Relaxed point defects in MgIrO4 (P21/c)

Each is one defect in a periodic cell, named by the atoms that it adds and removes. Nearby atoms may have rearranged, and its site needn't be the most stable one. Unless it was free, the lattice is the bulk crystal's, which may come from another functional.

One O vacancy (Ir16Mg16O63, net moment 1.2 μB), relaxed in PBEsol:
95
Lattice="4.1431 0.0001 -9.9813 3.5139 9.2231 5.0205 3.5163 -9.2246 5.0217" pbc="T T T"
Ir 5.897 -4.602 -7.458
O 4.777 -1.301 -6.671
O 4.808 3.209 -6.718
O 5.981 -3.632 -5.762
O 3.406 1.376 -5.758
O 5.976 5.575 -5.766
O 6.052 0.952 -5.732
Mg 7.644 -4.602 -4.951
Ir 4.849 -2.28 -4.96
Ir 4.894 2.293 -4.981
Mg 7.676 0.023 -4.899
Mg 7.65 4.623 -4.949
O 6.473 -6.111 -4.299
O 6.379 -1.421 -4.305
O 6.409 3.174 -4.299
O 3.723 -0.947 -4.163
O 4.945 -3.259 -3.274
O 4.95 1.349 -3.272
O 7.872 -3.749 -3.076
O 2.281 0.877 -3.129
O 7.877 0.874 -3.063
O 7.874 5.478 -3.077
Ir 3.813 0.019 -2.467
Ir 3.821 4.587 -2.49
Mg 6.598 6.905 -2.464
Mg 6.534 -6.779 -2.394
Mg 6.61 -2.301 -2.449
Mg 6.628 2.308 -2.447
O 5.342 -5.411 -1.768
O 5.342 -0.855 -1.825
O 5.357 3.737 -1.847
O 2.666 -1.313 -1.67
O 2.691 3.243 -1.676
O 8.293 -1.342 -1.646
O 8.306 3.268 -1.631
O 3.889 -3.621 -0.785
O 9.538 0.94 -0.753
O 3.892 0.962 -0.761
O 3.911 5.562 -0.797
O 6.835 -3.15 -0.591
O 6.863 1.441 -0.593
O 1.188 1.454 -0.554
O 6.839 6.07 -0.601
Mg 5.605 -9.186 0.02
Ir 2.769 -2.286 0.019
Mg 5.587 0.009 0.035
Ir 2.774 2.319 0.035
Mg 5.599 4.592 0.012
Mg 5.566 -4.579 0.055
Ir 8.381 -2.301 0.052
Ir 8.415 2.285 0.054
O 4.318 -6.043 0.687
O 4.306 -1.422 0.665
O 9.93 -1.418 0.718
O 4.333 3.161 0.662
O 7.247 -5.608 0.816
O 7.256 -0.958 0.853
O 1.636 -0.934 0.878
O 7.292 3.638 0.858
O 2.87 -3.252 1.715
O 8.464 -3.279 1.736
O 2.783 1.375 1.736
O 8.532 1.322 1.751
O 5.805 -3.765 1.901
O 5.825 0.889 1.893
O 5.794 5.464 1.852
Mg 4.554 -2.324 2.505
Ir 7.346 0.006 2.546
Mg 4.553 2.328 2.529
Ir 7.325 4.632 2.541
Mg 4.57 6.895 2.483
Mg 4.529 -6.933 2.566
Ir 1.85 -0.05 2.581
O 3.294 -5.452 3.155
O 8.866 -0.871 3.196
O 3.296 3.77 3.158
O 6.206 -1.335 3.332
O 3.382 -0.854 3.256
O 6.211 3.291 3.351
O 7.441 0.984 4.235
O 4.764 -3.156 4.383
O 4.778 1.463 4.396
O 4.733 6.099 4.394
Mg 3.569 9.08 4.843
Ir 6.31 -2.306 5.02
Ir 6.307 2.324 5.045
O 7.847 -1.439 5.644
O 5.193 -5.531 5.821
O 5.18 -0.961 5.823
O 5.174 3.664 5.844
O 6.393 -3.259 6.719
O 6.39 1.349 6.733
Ir 5.276 -4.599 7.532
Ir 5.271 -0.007 7.519
O 6.818 -0.908 8.082
